Relaxed structures from a DFT study of SiH3 adsorbed on bare W(110)

They can include metastable forms and reference structures, such as a clean host or a free molecule. Learned potentials proposed many of the starting structures, and made any amorphous part.

A slab (H3SiW64), relaxed in rev-vdW-DF2 with the first 32 atoms held:
68
Lattice="10.9873 0 0 -3.6624 10.3589 0 0 0 24.0792" pbc="T T F"
W 0.916 1.295 5.016
W 3.662 1.295 5.016
W 6.409 1.295 5.016
W 9.156 1.295 5.016
W 0 3.885 5.016
W 2.747 3.885 5.016
W 5.494 3.885 5.016
W 8.24 3.885 5.016
W -0.916 6.474 5.016
W 1.831 6.474 5.016
W 4.578 6.474 5.016
W 7.325 6.474 5.016
W -1.831 9.064 5.016
W 0.916 9.064 5.016
W 3.662 9.064 5.016
W 6.409 9.064 5.016
W 0 0 7.259
W 2.747 0 7.259
W 5.494 0 7.259
W 8.24 0 7.259
W -0.916 2.59 7.259
W 1.831 2.59 7.259
W 4.578 2.59 7.259
W 7.325 2.59 7.259
W -1.831 5.179 7.259
W 0.916 5.179 7.259
W 3.662 5.179 7.259
W 6.409 5.179 7.259
W -2.747 7.77 7.259
W 0 7.77 7.259
W 2.747 7.77 7.259
W 5.494 7.77 7.259
W 0.907 1.296 9.508
W 3.654 1.273 9.479
W 6.4 1.304 9.513
W 9.149 1.3 9.509
W -0.002 3.888 9.503
W 2.754 3.873 9.509
W 5.487 3.897 9.499
W 8.238 3.888 9.51
W -0.91 6.472 9.502
W 1.844 6.467 9.515
W 4.591 6.482 9.505
W 7.346 6.491 9.477
W -1.828 9.068 9.509
W 0.92 9.057 9.501
W 3.66 9.068 9.504
W 6.405 9.069 9.509
W 8.233 0.017 11.678
W 4.568 2.547 11.707
W 1.809 2.585 11.654
W 7.339 2.597 11.702
W 10.059 2.591 11.678
W -1.822 5.172 11.681
W 0.906 5.178 11.684
W 6.446 5.209 11.677
W -0.002 7.762 11.67
W 2.739 7.788 11.684
W 5.485 7.781 11.672
W 8.23 7.755 11.661
W 1.84 10.339 11.674
W -0.922 10.352 11.655
W 7.32 10.353 11.679
W 3.61 5.22 11.762
H 4.532 2.615 13.553
Si 5.143 4.213 13.567
H 3.604 5.093 13.602
H 5.301 4.221 15.052

A slab (H3SiW64), relaxed in vdW-DF2 with the first 32 atoms held:
68
Lattice="11.2424 0 0 -3.7475 10.5994 0 0 0 24.6384" pbc="T T F"
W 0.937 1.325 5.133
W 3.747 1.325 5.133
W 6.558 1.325 5.133
W 9.369 1.325 5.133
W 0 3.975 5.133
W 2.811 3.975 5.133
W 5.622 3.975 5.133
W 8.431 3.975 5.133
W -0.937 6.625 5.133
W 1.873 6.625 5.133
W 4.684 6.625 5.133
W 7.495 6.625 5.133
W -1.874 9.274 5.133
W 0.937 9.274 5.133
W 3.747 9.274 5.133
W 6.558 9.274 5.133
W 0 0 7.427
W 2.811 0 7.427
W 5.622 0 7.427
W 8.431 0 7.427
W -0.937 2.65 7.427
W 1.873 2.65 7.427
W 4.684 2.65 7.427
W 7.495 2.65 7.427
W -1.874 5.299 7.427
W 0.937 5.299 7.427
W 3.747 5.299 7.427
W 6.558 5.299 7.427
W -2.811 7.95 7.427
W 0 7.95 7.427
W 2.811 7.95 7.427
W 5.622 7.95 7.427
W 0.929 1.326 9.732
W 3.741 1.303 9.705
W 6.546 1.334 9.737
W 9.363 1.329 9.732
W -0.002 3.979 9.725
W 2.82 3.963 9.738
W 5.611 3.987 9.732
W 8.427 3.98 9.734
W -0.931 6.624 9.725
W 1.888 6.617 9.738
W 4.699 6.629 9.735
W 7.517 6.642 9.7
W -1.871 9.279 9.734
W 0.941 9.268 9.725
W 3.745 9.278 9.726
W 6.554 9.279 9.733
W 1.852 2.641 11.927
W -0.002 7.942 11.945
W 8.42 7.932 11.935
W 5.616 7.962 11.945
W -0.944 10.593 11.931
W 1.881 10.585 11.948
W 8.425 0.015 11.953
W 4.682 2.609 11.998
W 7.521 2.65 11.968
W 10.294 2.65 11.952
W -1.871 5.291 11.954
W 0.924 5.297 11.957
W 6.592 5.322 11.973
W 3.677 5.353 12.044
W 2.802 7.972 11.958
W 7.49 10.592 11.955
H 4.669 2.782 13.873
Si 5.255 4.358 13.901
H 3.742 5.17 13.912
H 5.408 4.371 15.377

A slab (H3SiW64), relaxed in RPBE with the first 32 atoms held:
68
Lattice="11.0749 0 0 -3.6916 10.4415 0 0 0 24.2712" pbc="T T F"
W 0.923 1.306 5.057
W 3.691 1.306 5.057
W 6.46 1.306 5.057
W 9.229 1.306 5.057
W 0 3.916 5.057
W 2.769 3.916 5.057
W 5.538 3.916 5.057
W 8.306 3.916 5.057
W -0.923 6.526 5.057
W 1.846 6.526 5.057
W 4.615 6.526 5.057
W 7.383 6.526 5.057
W -1.846 9.136 5.057
W 0.923 9.136 5.057
W 3.691 9.136 5.057
W 6.46 9.136 5.057
W 0 0 7.317
W 2.769 0 7.317
W 5.538 0 7.317
W 8.306 0 7.317
W -0.923 2.61 7.317
W 1.846 2.61 7.317
W 4.615 2.61 7.317
W 7.384 2.61 7.317
W -1.846 5.22 7.317
W 0.923 5.22 7.317
W 3.691 5.22 7.317
W 6.46 5.22 7.317
W -2.769 7.831 7.317
W 0 7.831 7.317
W 2.769 7.831 7.317
W 5.538 7.831 7.317
W 0.914 1.306 9.587
W 3.683 1.283 9.558
W 6.45 1.314 9.593
W 9.221 1.311 9.588
W -0.002 3.919 9.581
W 2.775 3.902 9.588
W 5.53 3.929 9.579
W 8.303 3.919 9.59
W -0.917 6.524 9.581
W 1.86 6.518 9.595
W 4.629 6.534 9.584
W 7.404 6.543 9.557
W -1.843 9.139 9.588
W 0.927 9.129 9.58
W 3.689 9.14 9.583
W 6.456 9.142 9.588
W 1.823 2.607 11.747
W -0.93 10.435 11.745
W 8.298 0.018 11.77
W 4.603 2.567 11.806
W 7.397 2.621 11.799
W 10.138 2.612 11.769
W -1.836 5.213 11.774
W 0.914 5.219 11.778
W 6.497 5.251 11.776
W -0.002 7.823 11.762
W 2.76 7.849 11.778
W 5.528 7.842 11.765
W 8.295 7.816 11.752
W 1.856 10.421 11.767
W 7.377 10.435 11.77
W 3.642 5.258 11.865
H 4.587 2.62 13.656
Si 5.182 4.24 13.668
H 3.634 5.132 13.705
H 5.315 4.242 15.159
